Relaxed surfaces of RbC4O3N2H4Br (P21/c)

Miller indices refer to the conventional cell with roughly a = 9.0 Å, b = 8.8 Å, c = 13.3 Å, beta = 129.4°. A slab's termination, or an adsorbate's site, needn't be the most stable one. Unless it was free, the lattice is the bulk crystal's, which may come from another functional.

A (001) slab (8 Br, 32 C, 32 H, 16 N, 24 O and 8 Rb atoms), relaxed in r2SCAN:
120
Lattice="8.8497 0 0 0 8.9013 0 0 0 37.0908" pbc="T T F"
H 1.765 2.497 7.858
O 3.059 4.766 8.811
C 1.885 2.69 8.931
C 3.089 3.583 9.083
H 0.978 3.215 9.241
N 4.258 2.972 9.488
H 5.14 3.523 9.488
Br 7.227 4.401 9.513
C 1.955 1.357 9.611
O 0.983 0.638 9.776
Rb 0.928 6.508 9.788
N 3.202 0.946 9.999
C 4.36 1.688 9.951
O 5.423 1.207 10.324
H 3.296 0.003 10.403
H 5.651 8.337 10.848
O 3.465 7.217 10.952
N 5.697 7.406 11.28
C 4.516 6.726 11.367
O 7.906 7.65 11.644
C 6.891 6.993 11.812
Rb 7.847 1.789 11.923
H 3.647 4.964 11.938
N 4.544 5.48 11.921
Br 1.586 4.059 12.23
C 5.652 4.879 12.479
H 7.769 5.206 12.576
C 6.84 5.768 12.666
O 5.609 3.726 12.87
H 2.469 7.07 13.096
H 6.773 6.137 13.701
O 1.211 0.527 13.886
C 2.47 7.409 14.141
H 3.385 7.983 14.293
C 1.256 8.277 14.281
Br 6.02 0.143 14.527
Rb 3.487 2.461 14.701
N 0.143 7.667 14.814
H 8.089 8.173 14.775
C 2.502 6.163 14.968
O 3.512 5.505 15.145
C 0.107 6.412 15.354
N 1.295 5.744 15.471
O 7.902 5.908 15.733
H 1.236 4.792 15.852
H 7.676 4.133 16.078
O 1.013 3.021 16.216
N 7.614 3.177 16.448
C 8.802 2.511 16.572
O 5.397 3.413 16.768
C 6.406 2.752 16.941
H 0.816 0.742 17.13
N 8.762 1.247 17.094
Rb 5.413 6.429 17.248
Br 2.885 8.771 17.367
C 7.645 0.631 17.609
H 5.518 0.929 17.602
C 6.435 1.499 17.756
O 7.687 8.375 17.989
H 2.015 2.799 18.286
H 6.44 1.831 18.805
O 3.262 5.156 19.102
C 2.01 3.131 19.334
H 1.093 3.701 19.489
C 3.221 3.999 19.481
Br 7.31 4.76 19.724
Rb 0.988 7.103 19.843
N 4.337 3.383 19.997
H 5.241 3.888 19.961
C 1.981 1.878 20.149
O 0.972 1.217 20.323
C 4.377 2.119 20.519
N 3.19 1.453 20.643
O 5.437 1.609 20.875
H 3.251 0.497 21.013
H 5.66 8.74 21.239
O 3.477 7.623 21.357
N 5.72 7.788 21.62
C 4.532 7.12 21.737
O 7.937 8.027 21.946
C 6.926 7.368 22.123
H 3.665 5.359 22.316
N 4.568 5.864 22.277
Rb 7.912 2.169 22.39
Br 1.595 4.487 22.564
C 5.681 5.254 22.809
H 7.81 5.549 22.798
C 6.895 6.122 22.95
O 5.636 4.103 23.205
H 2.348 7.394 23.39
H 6.894 6.462 23.995
O 1.184 0.904 24.221
C 2.415 7.763 24.424
H 3.344 8.326 24.514
C 1.227 8.653 24.612
Br 6.01 0.571 24.86
Rb 3.422 2.841 25.167
N 0.119 8.052 25.169
H 8.072 8.567 25.153
C 2.466 6.538 25.279
O 3.481 5.881 25.447
C 0.091 6.806 25.724
N 1.272 6.125 25.811
O 7.89 6.314 26.138
H 1.226 5.195 26.243
H 7.721 4.627 26.688
O 0.998 3.423 26.766
C 8.785 2.942 27.14
N 7.627 3.684 27.092
O 5.408 3.992 27.314
Rb 5.353 7.023 27.303
C 6.379 3.273 27.48
Br 2.802 0.229 27.577
H 0.715 1.108 27.603
N 8.683 1.658 27.602
H 5.403 1.415 27.85
C 7.514 1.047 28.008
C 6.31 1.94 28.16
O 7.484 8.766 28.28
H 6.19 2.134 29.233

A (100) slab (8 Br, 32 C, 32 H, 16 N, 24 O and 8 Rb atoms), relaxed in r2SCAN:
120
Lattice="8.8497 0 0 0 13.4055 0 0 0 28.0028" pbc="T T F"
Br 2.972 6.694 8.091
Br 1.453 13.397 8.091
O 7.842 5.664 8.256
O 5.433 12.367 8.256
Rb 1.035 3.624 8.356
Rb 3.39 10.327 8.356
H 3.533 0.57 8.556
H 0.892 7.273 8.556
C 5.545 0.053 8.778
H 7.684 0.3 8.752
C 7.729 6.756 8.778
H 5.591 7.003 8.752
N 4.468 0.905 8.877
N 8.807 7.608 8.877
C 6.826 0.53 9.394
C 6.448 7.233 9.394
C 4.483 2.133 9.472
C 8.791 8.836 9.472
O 3.447 2.775 9.639
O 0.977 9.478 9.639
C 6.884 1.953 9.852
N 5.695 2.638 9.86
C 6.391 8.656 9.852
N 7.579 9.341 9.86
O 7.91 2.495 10.228
O 5.364 9.197 10.228
H 5.663 3.544 10.341
H 6.307 6.618 10.292
H 7.612 10.247 10.341
H 6.968 13.32 10.292
H 2.389 0.967 10.789
H 3.242 4.121 10.827
H 2.036 7.67 10.789
H 1.183 10.824 10.827
O 0.965 5.112 10.939
O 3.46 11.815 10.939
N 3.18 5.014 11.329
C 1.977 5.672 11.326
N 1.244 11.717 11.329
C 2.448 12.375 11.326
O 5.436 4.957 11.521
O 7.839 11.66 11.521
C 2.412 0.406 11.736
C 4.377 5.553 11.711
C 2.012 7.109 11.736
C 0.048 12.256 11.711
N 0.08 0.068 12.332
H 3.331 0.673 12.259
N 4.344 6.771 12.332
H 1.094 7.376 12.259
C 1.198 0.855 12.485
C 3.227 7.558 12.485
H 8.021 0.428 12.675
H 5.253 7.131 12.675
Rb 7.877 4.117 12.92
Rb 5.398 10.82 12.92
O 1.153 1.89 13.127
O 3.272 8.593 13.127
Br 5.952 1.179 13.152
Br 7.323 7.882 13.152
O 5.578 4.812 14.876
Br 1.527 5.524 14.851
O 7.697 11.515 14.876
Br 2.898 12.227 14.851
Rb 3.452 2.585 15.082
Rb 0.973 9.288 15.082
H 3.597 6.274 15.328
H 0.828 12.977 15.328
C 5.623 5.848 15.518
C 7.651 12.551 15.518
H 7.755 6.029 15.744
N 4.505 6.634 15.671
H 5.519 12.732 15.744
N 8.769 13.337 15.671
C 8.802 1.149 16.292
C 6.837 6.297 16.267
C 4.473 7.852 16.292
C 6.437 12.999 16.267
O 1.011 1.745 16.482
O 3.414 8.448 16.482
C 6.402 1.03 16.676
N 7.605 1.688 16.674
C 6.873 7.733 16.676
N 5.669 8.391 16.674
O 5.39 1.591 17.064
O 7.885 8.293 17.064
H 7.666 2.581 17.176
H 6.814 5.736 17.213
H 5.608 9.284 17.176
H 6.461 12.438 17.213
H 1.882 0.085 17.711
H 1.238 3.159 17.662
H 2.543 6.788 17.711
H 3.187 9.861 17.662
O 3.486 4.208 17.774
O 0.939 10.911 17.774
N 1.27 4.065 18.143
N 3.155 10.767 18.143
C 2.459 4.75 18.151
C 1.966 11.452 18.151
O 7.872 3.928 18.364
O 5.402 10.63 18.364
C 0.058 4.57 18.531
C 4.366 11.272 18.531
C 2.401 6.173 18.609
C 2.024 12.876 18.609
N 0.043 5.797 19.125
N 4.382 12.5 19.125
C 1.12 6.65 19.225
C 3.304 13.353 19.225
H 3.259 6.402 19.251
H 1.166 13.105 19.251
H 7.958 6.133 19.447
H 5.317 12.836 19.447
Rb 5.46 3.079 19.647
Rb 7.815 9.781 19.647
O 3.417 1.039 19.747
O 1.008 7.741 19.747
Br 7.397 0.009 19.912
Br 5.878 6.712 19.912

A (110) slab (8 Br, 32 C, 32 H, 16 N, 24 O and 8 Rb atoms), relaxed in r2SCAN:
120
Lattice="12.552 0 0 -6.0579 11.9586 0 0 0 30.5357" pbc="T T F"
O 0.049 9.037 7.709
H 0.439 6.36 8.369
C -0.175 8.354 8.676
H 1.709 7.427 8.946
C 0.662 7.168 9.077
H 9.043 5.42 9.171
H -1.916 9.318 9.195
N -1.295 8.568 9.466
O 6.551 5.62 10.049
O -1.545 3.987 10.244
C 8.877 5.081 10.193
C 7.409 4.842 10.417
C 9.827 3.962 10.528
C 0.436 6.604 10.452
C -1.628 7.909 10.628
H 9.149 5.921 10.844
O 1.212 5.819 10.974
N 7.086 3.7 11.11
N -0.736 6.957 11.064
N 9.286 2.902 11.219
O -2.66 8.153 11.229
Rb 4.053 6.605 11.319
H 6.098 3.57 11.403
Br 1.912 9.551 11.368
H 9.933 2.206 11.617
C 7.973 2.77 11.582
H -0.994 6.469 11.938
O 7.593 1.845 12.297
Rb 0.672 3.087 12.386
Br 4.105 3.363 12.401
O 11.056 1.133 12.572
Rb -0.594 11.819 12.953
H 1.098 8.509 13.136
Br -3.948 11.721 13.133
C 10.673 0.239 13.322
H 8.723 0.832 13.279
O 6.421 6.264 13.315
H 6.49 11.422 13.632
N 9.359 0.143 13.695
Br -1.84 5.252 13.677
H 6.771 3.558 13.848
Rb -3.991 8.348 13.816
N 5.482 11.278 13.846
O 2.85 6.956 13.895
N 0.837 7.984 14
O -1.144 9.056 14.132
H 3.419 9.2 14.072
C 6.202 5.511 14.252
H 8.113 4.564 14.411
C 1.755 7.078 14.444
C 2.762 11.121 14.484
C 7.06 4.33 14.576
C -0.355 8.266 14.62
H 3.066 2.38 14.739
H 4.344 6.292 14.69
C 5.132 10.23 14.661
C 3.665 9.978 14.81
O 1.59 11.168 14.825
N 5.084 5.667 15.028
O 5.981 9.503 15.153
O 0.513 2.455 15.382
N 1.41 6.292 15.508
O 4.904 0.79 15.711
C 2.83 1.98 15.726
H 2.15 5.667 15.846
H 3.428 9.579 15.797
C 1.362 1.728 15.874
C 6.849 3.693 15.915
C -0.566 7.629 15.96
C 3.732 0.838 16.052
C 4.739 4.88 16.092
H -1.619 7.394 16.125
C 0.292 6.448 16.284
O 7.638 2.902 16.404
H 3.075 2.759 16.463
N 5.657 3.975 16.536
O 3.644 5.002 16.641
N 1.012 0.681 16.69
Rb 10.485 3.611 16.72
H -0.277 8.401 16.688
N -2.865 11.815 16.84
H 0.004 0.536 16.904
Br 8.334 6.707 16.858
O 0.073 5.695 17.221
C -4.179 11.719 17.214
H -2.229 11.127 17.256
Br 10.442 0.237 17.403
H 5.397 3.449 17.399
Rb 7.088 0.14 17.582
O -4.562 10.825 17.964
Br 2.389 8.595 18.135
Rb 5.822 8.871 18.149
O -1.099 10.113 18.239
H 7.488 5.49 18.597
H -3.439 9.752 18.918
C -1.479 9.189 18.953
H 0.396 8.389 19.132
Br 4.582 2.407 19.168
Rb 2.441 5.353 19.217
O 9.154 3.806 19.307
N -2.792 9.057 19.317
N -0.592 8.258 19.426
N 7.23 5.002 19.472
O 5.282 6.139 19.562
H -2.655 6.037 19.692
C 8.122 4.05 19.907
C -3.333 7.997 20.008
C 6.058 5.354 20.084
C -0.915 7.117 20.118
C -2.383 6.878 20.343
O 8.039 7.971 20.292
O -0.057 6.339 20.486
N 7.789 3.391 21.069
H 8.41 2.641 21.341
H -2.549 6.539 21.364
C 5.832 4.791 21.459
H 4.785 4.532 21.59
C 6.67 3.605 21.859
H 6.055 5.599 22.167
O 6.445 2.922 22.826

A (011) slab (8 Br, 32 C, 32 H, 16 N, 24 O and 8 Rb atoms), relaxed in r2SCAN:
120
Lattice="8.9013 0 0 0.3589 13.6034 0 0 0 30.0114" pbc="T T F"
H 2.474 12.004 7.944
H 3.441 13.491 8.006
Br 8.758 10.659 8.358
Rb 7.027 13.518 8.409
O 0.603 0.603 8.592
C 2.885 12.778 8.608
C 1.681 13.445 9.205
O 4.933 11.723 9.269
O 3.543 8.677 9.574
C 3.8 12.069 9.561
Rb 6.359 9.117 9.98
H 1.001 9.155 10.091
H 8.263 5.212 10.249
Br 4.296 1.719 10.332
C 2.846 8.109 10.389
O 5.995 6.13 10.547
N 1.374 13.079 10.498
H 4.185 6.572 10.709
N 3.26 11.737 10.777
H 0.428 13.3 10.828
N 7.706 4.683 10.904
N 3.236 6.898 10.924
C 1.559 8.671 10.905
C 6.446 5.168 11.161
C 2.038 12.148 11.239
O 7.589 13.319 11.18
O 0.592 3.382 11.368
H 3.796 11.12 11.408
C 8.318 3.614 11.543
H 1.833 9.483 11.593
H 7.05 1.966 11.671
C 0.687 7.755 11.703
H 4.969 0.307 11.893
C 2.562 6.203 11.891
O 8.42 7.999 11.958
N 5.75 4.544 12.156
N 1.289 6.617 12.187
C 7.083 12.927 12.231
H 4.791 4.878 12.323
O 1.575 11.708 12.291
C 7.397 2.759 12.352
O 3.063 5.239 12.462
N 5.823 13.308 12.589
C 6.148 3.418 12.838
H 8.709 11.831 12.767
H 0.784 6.059 12.902
Br 4.755 9.671 12.926
N 7.757 12.079 13.064
H 7.925 2.285 13.179
Rb 2.514 2.465 13.41
O 5.465 2.969 13.742
C 5.21 12.991 13.775
O 4.051 13.308 13.987
C 7.334 11.691 14.309
H 2.85 6.206 14.549
H 3.747 7.725 14.595
Br 8.792 4.978 14.675
C 6.08 12.339 14.804
Rb 7.136 8.068 14.866
O 1.268 8.451 15.036
O 7.992 10.91 14.976
Rb 2.124 11.293 15.146
C 3.18 7.022 15.207
Br 0.109 0.78 15.337
H 5.514 11.635 15.416
H 6.411 13.155 15.462
C 1.927 7.67 15.702
O 5.209 6.053 16.024
C 4.051 6.369 16.236
O 3.436 2.788 16.269
Rb 6.387 3.292 16.602
H 0.976 3.473 16.832
N 1.503 7.282 16.948
Br 4.505 9.69 17.085
H 8.476 13.302 17.109
C 2.754 2.339 17.173
H 0.551 7.53 17.244
N 3.437 6.052 17.423
O 5.839 0.518 17.55
H 4.11 0.879 17.688
C 1.505 2.998 17.659
O 7.685 7.652 17.72
C 2.177 6.434 17.78
N 7.971 12.744 17.824
N 3.151 1.213 17.856
H 3.932 5.451 18.118
O 0.84 11.361 18.053
C 6.698 13.157 18.121
H 1.851 3.791 18.34
C 8.573 11.606 18.309
H 7.427 9.877 18.419
C 0.584 2.143 18.468
O 8.309 2.376 18.644
H 5.464 8.241 18.603
O 1.671 6.042 18.831
C 7.222 7.212 18.773
C 2.455 0.589 18.851
N 1.195 1.075 19.108
C 7.702 10.69 19.107
N 6.025 12.463 19.087
H 8.832 6.06 19.183
N 6.001 7.624 19.234
H 5.075 12.789 19.302
N 7.886 6.281 19.513
O 3.265 13.23 19.464
C 6.415 11.251 19.623
Br 4.605 4.039 19.679
H 0.638 0.545 19.763
H 8.259 10.205 19.92
Rb 2.901 10.244 20.031
O 5.717 10.683 20.437
C 5.46 7.292 20.451
O 4.327 7.638 20.743
C 7.579 5.915 20.806
O 8.299 5.154 21.419
C 6.375 6.582 21.404
Rb 2.233 5.843 21.602
Br 0.502 8.702 21.653
H 5.82 5.869 22.006
H 6.787 7.357 22.068

A (10-2) slab (8 Br, 32 C, 32 H, 16 N, 24 O and 8 Rb atoms), relaxed in r2SCAN:
120
Lattice="8.8497 0 0 0 13.874 0 0 0 28.522" pbc="T T F"
H 1.349 2.584 7.853
H 3.076 9.521 7.853
Rb 5.527 0.655 8.657
O 7.969 2.08 8.749
Rb 7.748 7.592 8.657
O 5.305 9.017 8.749
N 1.363 2.378 8.841
N 3.062 9.315 8.841
O 3.598 2.67 8.88
O 0.827 9.607 8.88
O 5.665 5.758 9.207
O 7.609 12.695 9.207
C 0.148 2.059 9.405
C 4.277 8.996 9.405
C 2.567 2.468 9.495
C 1.858 9.405 9.495
Br 1.51 5.931 9.967
Br 2.915 12.868 9.967
C 5.676 5.236 10.305
C 7.599 12.173 10.305
H 6.842 3.511 10.424
H 6.432 10.448 10.424
H 7.801 4.983 10.537
H 5.473 11.92 10.537
N 0.173 1.697 10.729
H 3.651 5.539 10.679
N 4.252 8.634 10.729
H 0.774 12.476 10.679
C 6.868 4.519 10.861
C 6.406 11.456 10.861
C 2.491 2.377 10.985
C 1.934 9.314 10.985
H 8.125 1.386 11.135
N 4.543 5.209 11.089
H 5.15 8.323 11.135
N 8.732 12.146 11.089
H 2.423 3.418 11.338
H 2.002 10.355 11.338
H 3.407 1.944 11.384
H 1.018 8.881 11.384
C 1.28 1.698 11.546
C 3.145 8.635 11.546
Br 6.067 0.933 12.026
Br 7.208 7.87 12.026
C 6.887 4.319 12.342
C 6.387 11.256 12.342
C 4.494 4.785 12.388
C 8.781 11.722 12.388
O 1.231 1.243 12.674
O 3.194 8.18 12.674
O 7.893 4.024 12.964
N 5.675 4.422 12.976
O 3.435 4.744 13.011
O 5.382 10.961 12.964
N 7.6 11.359 12.976
O 0.99 11.681 13.011
Rb 0.941 6.222 13.607
Rb 3.483 13.159 13.607
H 5.611 4.086 13.945
H 7.664 11.023 13.945
H 3.239 3.847 14.577
H 1.186 10.784 14.577
Rb 7.908 1.711 14.915
Rb 5.366 8.648 14.915
O 5.415 3.189 15.511
N 3.175 3.511 15.546
O 7.859 10.126 15.511
N 1.25 10.448 15.546
O 0.957 3.909 15.558
O 3.468 10.846 15.558
O 7.619 6.689 15.848
O 5.656 13.626 15.848
C 4.356 3.148 16.134
C 0.069 10.085 16.134
C 1.962 3.614 16.18
C 2.462 10.551 16.18
Br 1.642 0.063 16.496
Br 2.783 7 16.496
C 7.57 6.235 16.976
C 5.705 13.172 16.976
H 5.443 5.989 17.138
H 7.832 12.926 17.138
H 6.427 4.515 17.184
H 6.848 11.452 17.184
N 4.307 2.723 17.433
H 0.725 6.547 17.387
N 0.118 9.66 17.433
H 3.7 13.484 17.387
C 6.359 5.555 17.537
C 6.916 12.492 17.537
C 1.982 3.414 17.661
C 2.443 10.351 17.661
H 5.199 2.394 17.843
N 8.677 6.235 17.793
H 8.076 9.331 17.843
N 4.597 13.172 17.793
H 1.048 2.95 17.985
H 3.376 9.887 17.985
H 2.007 4.422 18.097
H 2.418 11.359 18.097
C 3.174 2.696 18.217
C 1.251 9.633 18.217
Br 7.34 2.002 18.555
Br 5.935 8.939 18.555
C 6.283 5.464 19.027
C 6.992 12.401 19.027
C 8.702 5.874 19.117
C 4.572 12.811 19.117
O 3.184 2.175 19.315
O 1.24 9.112 19.315
O 5.252 5.263 19.642
O 8.023 12.2 19.642
N 7.487 5.555 19.681
N 5.787 12.492 19.681
O 0.881 5.853 19.773
O 3.544 12.79 19.773
Rb 1.102 0.341 19.865
Rb 3.323 7.278 19.865
H 7.501 5.349 20.669
H 5.774 12.285 20.669

A (120) slab (12 Br, 48 C, 48 H, 24 N, 36 O and 12 Rb atoms), relaxed in r2SCAN with the first 102 atoms held:
180
Lattice="13.4055 0 0 -2.0611 16.3266 0 0 0 30.7822" pbc="T T F"
O 9.794 11.809 12.304
N 2.994 12.307 12.362
N -1.115 9.515 12.527
O 8.253 3.143 12.628
H 2.098 11.855 12.582
N -0.085 1.473 12.715
Br 6.848 6.638 12.658
C -1.625 13.073 12.729
H 2.543 3.377 12.785
C 10.351 12.688 12.939
O 0.697 10.781 13.016
O -0.155 14.939 13.016
N 1.648 2.99 13.106
C 5.077 13.318 13.109
H -1.035 12.3 13.242
Rb 3.109 6.724 13.314
C -1.186 14.37 13.332
C 3.648 12.968 13.373
H 6.016 2.063 13.472
H 5.677 3.795 13.462
H 11.94 9.7 13.484
H -0.596 6.627 13.58
H 5.668 12.532 13.602
H 5.328 14.263 13.592
C 12.53 1.956 13.732
C 7.697 3.358 13.691
Rb 8.235 9.602 13.75
H 12.379 4.027 13.822
O 11.5 1.387 14.048
C 6.267 3.008 13.955
O 10.647 5.545 14.048
N 9.697 13.336 13.957
C 0.994 3.638 14.125
C 12.97 3.253 14.335
H 8.801 12.949 14.279
N 11.429 14.854 14.349
Br 4.497 9.689 14.405
O 3.092 13.184 14.436
H 9.246 4.471 14.481
N 12.46 6.812 14.537
N 8.35 4.019 14.702
C 10.219 14.34 14.725
O 1.55 4.518 14.76
C 11.249 6.258 14.85
H -1.627 15.649 14.912
Rb 2.079 15.932 14.933
O 0.875 8.061 15.009
O 7.4 12.112 15.078
Br 7.878 0.167 15.282
C 5.827 3.023 15.386
H 12.719 3.304 15.395
H 6.359 7.258 15.387
C -0.155 7.539 15.396
Br 11.2 10.395 15.5
O 9.616 14.777 15.704
O 4.797 2.5 15.774
Rb 1.532 10.957 15.849
C 7.829 4.304 15.933
H 5.238 11.239 15.87
O 4.122 6.044 16.022
N 10.727 6.543 16.081
C 6.798 12.548 16.058
N 6.618 3.75 16.245
H 9.832 6.09 16.301
O 0.52 13.704 16.347
Br 1.175 0.873 16.377
C 6.108 7.308 16.447
N 5.588 12.035 16.434
H 8.215 13.939 16.504
O 8.431 5.016 16.734
C 4.678 6.923 16.657
O 7.578 9.174 16.734
C -0.595 7.553 16.827
N 7.32 13.552 16.825
Rb 10.843 0.959 17.032
H 6.698 6.535 16.96
C 11.381 7.203 17.091
C 6.548 8.606 17.051
H 6.268 3.935 17.203
H 11.689 12.625 17.191
H 11.349 14.356 17.18
H 7.137 0.862 17.298
H -0.004 6.767 17.32
H -0.344 8.499 17.31
C -0.037 13.92 17.41
Rb 2.563 3.838 17.468
C 4.797 12.518 17.45
H 4.646 14.589 17.541
N 4.025 7.571 17.676
C -1.466 13.57 17.674
O 3.766 11.949 17.766
C 6.666 14.2 17.843
O 2.914 16.107 17.767
H 3.129 7.184 17.997
Br 12.23 3.924 18.124
N 5.757 9.089 18.067
C 5.237 13.815 18.054
O 10.825 7.419 18.154
H 1.513 15.033 18.2
N 6.787 1.047 18.256
N 0.617 14.581 18.42
O 7.222 15.079 18.478
H 6.345 2.452 7.998
O 4.088 1.188 8.653
O -0.051 9.794 8.666
C 6.118 2.393 9.062
C 4.664 2.063 9.265
H 6.66 1.524 9.452
O 7.778 4.041 9.571
H 11.085 8.822 9.562
C 6.661 3.607 9.769
C -0.346 9.594 9.818
H 4.967 12.641 9.827
N 4.009 2.796 10.229
H 12.304 7.684 10.175
C 11.922 8.717 10.249
O 2.783 11.58 10.224
Rb 0.432 15.532 10.194
H 3.084 2.462 10.532
H 1.252 10.665 10.596
N 5.826 4.193 10.692
N 4.69 12.663 10.798
Br 10.274 15.437 10.793
N 0.405 10.139 10.856
C 4.561 3.773 11.007
C 3.45 12.139 11.082
O 1.705 1.6 11.329
H 6.195 4.979 11.26
Rb 9.752 5.509 11.302
O 6.501 13.923 11.287
Br -0.001 5.809 11.565
C 11.455 8.852 11.664
H -1.391 13.04 11.669
C 5.496 13.366 11.674
Br 3.497 16.169 11.733
O 3.943 4.269 11.947
H 12.973 0.672 12.134
O 10.405 8.367 12.057
Rb 9.326 0.23 12.179
C 0.043 10.166 12.173
C 1.11 2.008 12.322
C 4.562 8.554 18.46
C 5.629 0.396 18.609
H 6.104 9.89 18.648
Rb 9.751 10.331 18.603
O 8.673 2.195 18.725
O 1.729 6.293 18.836
Br 0.115 10.719 19.049
C 7.623 1.71 19.118
C 11.52 13.523 19.108
H 5.002 13.848 19.113
Br 5.673 4.752 19.217
Rb 9.326 5.053 19.48
H -0.523 5.583 19.522
O 3.968 8.962 19.454
O 10.516 12.965 19.495
C 0.161 14.75 19.7
C 1.111 6.789 19.775
N 5.267 0.423 19.926
Br 6.743 11.451 19.99
N -1.079 14.225 19.984
N -0.154 6.369 20.09
H 2.359 16.223 20.186
H 2.588 8.1 20.25
C 7.156 1.845 20.534
H 6.774 2.878 20.608
N 1.664 7.766 20.553
Rb 3.179 11.356 20.589
O 0.828 15.308 20.558
C 6.018 0.968 20.965
C 12.417 6.954 21.013
H -1.356 14.248 20.956
H 7.993 1.74 21.22
O 11.299 6.52 21.212
H -0.988 9.038 21.33
C 1.008 8.498 21.517
C -0.445 8.169 21.721
O 5.723 0.768 22.116
O 1.584 9.374 22.129
H -0.673 8.11 22.784

A (100) slab (12 Br, 48 C, 48 H, 24 N, 36 O and 12 Rb atoms), relaxed in r2SCAN:
180
Lattice="8.8497 0 0 0 13.4055 0 0 0 36.1058" pbc="T T F"
H 3.08 0.747 7.535
H 1.345 7.45 7.535
O 0.288 4.982 8.108
O 4.137 11.684 8.108
C 1.321 5.536 8.428
C 3.104 12.238 8.428
C 2.992 0.326 8.542
C 1.433 7.028 8.542
H 2.355 3.802 8.742
N 2.462 4.815 8.68
H 2.07 10.505 8.742
N 1.963 11.518 8.68
H 3.865 0.689 9.094
H 0.56 7.392 9.094
C 1.733 0.869 9.155
C 3.65 5.318 9.169
C 2.692 7.572 9.155
C 0.775 12.021 9.169
N 3.73 6.693 9.305
N 0.695 13.396 9.305
O 1.622 2.046 9.471
O 4.576 4.585 9.455
O 2.803 8.749 9.471
O 8.699 11.288 9.455
H 8.65 0.346 9.677
H 4.625 7.048 9.677
Rb 7.375 4.244 10.19
Rb 5.899 10.947 10.19
Br 6.447 1.003 10.41
Br 6.828 7.705 10.41
Br 1.418 5.563 11.961
Br 3.006 12.266 11.961
Rb 3.582 2.518 12.153
Rb 0.843 9.221 12.153
O 5.508 4.673 12.387
O 7.767 11.376 12.387
H 3.553 6.22 12.606
H 0.871 12.923 12.606
C 5.559 5.77 12.915
C 7.716 12.472 12.915
N 4.45 6.579 12.975
N 8.825 13.282 12.975
H 7.687 5.983 13.078
H 5.587 12.686 13.078
C 0.003 1.139 13.5
C 4.422 7.842 13.5
O 1.055 1.773 13.581
C 6.781 6.27 13.613
O 3.37 8.476 13.581
C 6.494 12.973 13.613
C 6.459 1.02 13.949
N 7.667 1.672 13.924
C 6.815 7.722 13.949
N 5.607 8.374 13.924
O 5.446 1.601 14.298
O 7.828 8.304 14.298
H 7.718 2.594 14.372
H 5.556 9.297 14.372
H 6.796 5.747 14.58
H 6.479 12.449 14.58
H 1.233 3.174 14.749
H 3.192 9.877 14.749
H 2.006 0.043 14.831
H 2.419 6.746 14.831
O 3.5 4.17 14.885
O 0.925 10.873 14.885
N 1.284 4.058 15.27
C 2.489 4.716 15.288
N 3.141 10.761 15.27
C 1.936 11.419 15.288
O 7.889 3.954 15.561
O 5.385 10.657 15.561
C 0.096 4.561 15.722
C 2.449 6.14 15.748
C 4.329 11.264 15.722
C 1.976 12.843 15.748
H 3.369 6.39 16.278
H 1.056 13.093 16.278
N 0.13 5.761 16.378
N 4.294 12.464 16.378
C 1.241 6.559 16.526
C 3.184 13.261 16.526
H 8.077 6.099 16.757
H 5.197 12.801 16.757
Rb 5.397 3.12 16.93
Rb 7.878 9.823 16.93
O 3.23 0.878 17.188
O 1.195 7.581 17.188
Br 7.277 0.144 17.276
Br 5.997 6.846 17.276
Br 2.852 4.498 18.83
Br 1.573 11.201 18.83
O 7.655 3.763 18.918
O 5.62 10.466 18.918
Rb 0.972 1.522 19.176
Rb 3.453 8.224 19.176
H 0.772 5.246 19.349
H 3.652 11.948 19.349
C 7.609 4.786 19.579
C 5.666 11.489 19.579
N 8.719 5.583 19.728
N 4.555 12.286 19.728
H 5.481 4.954 19.828
H 7.793 11.657 19.828
C 4.521 0.081 20.384
C 6.401 5.205 20.358
C 8.754 6.783 20.384
C 6.874 11.907 20.358
O 3.465 0.688 20.545
O 0.96 7.391 20.545
N 5.708 0.583 20.836
C 6.361 6.628 20.818
N 7.566 7.286 20.836
C 6.913 13.331 20.818
O 7.925 0.472 21.221
O 5.35 7.175 21.221
H 6.431 4.598 21.275
H 6.844 11.301 21.275
H 5.658 1.467 21.357
H 7.617 8.17 21.357
H 2.054 5.598 21.526
H 2.371 12.3 21.526
H 3.294 2.048 21.734
H 1.131 8.75 21.734
O 1.021 3.04 21.808
O 3.403 9.743 21.808
N 3.242 2.97 22.182
C 2.034 3.622 22.157
N 1.182 9.673 22.182
C 2.391 10.325 22.157
O 5.48 2.869 22.525
C 2.069 5.074 22.492
O 7.795 9.571 22.525
C 2.356 11.777 22.492
C 4.427 3.502 22.606
C 8.847 10.205 22.606
H 1.162 5.361 23.028
H 3.262 12.064 23.028
N 4.4 4.765 23.131
N 0.025 11.468 23.131
C 3.291 5.575 23.191
C 1.134 12.278 23.191
H 5.296 5.124 23.499
H 7.978 11.827 23.499
O 3.342 6.671 23.718
O 1.083 13.374 23.718
Rb 8.007 2.124 23.953
Rb 5.268 8.827 23.953
Br 7.431 5.781 24.145
Br 5.843 12.484 24.145
Br 2.022 3.639 25.696
Br 2.403 10.342 25.696
Rb 2.951 0.397 25.916
Rb 1.474 7.1 25.916
H 4.225 4.296 26.429
H 0.2 10.999 26.429
O 6.047 2.596 26.634
O 7.228 9.299 26.634
O 0.151 0.056 26.651
O 4.274 6.759 26.651
N 5.12 4.651 26.8
N 8.155 11.354 26.8
C 5.2 6.027 26.937
C 8.074 12.729 26.937
C 6.158 3.772 26.951
H 8.289 3.952 27.012
C 7.116 10.475 26.951
H 4.985 10.655 27.012
H 6.78 0.839 27.364
N 6.388 6.529 27.425
H 6.495 7.542 27.364
N 6.887 13.232 27.425
C 7.417 4.316 27.563
C 5.858 11.019 27.563
C 7.529 5.809 27.678
C 5.746 12.511 27.678
O 8.561 6.363 27.998
O 4.713 13.066 27.998
H 7.505 3.894 28.57
H 5.77 10.597 28.57
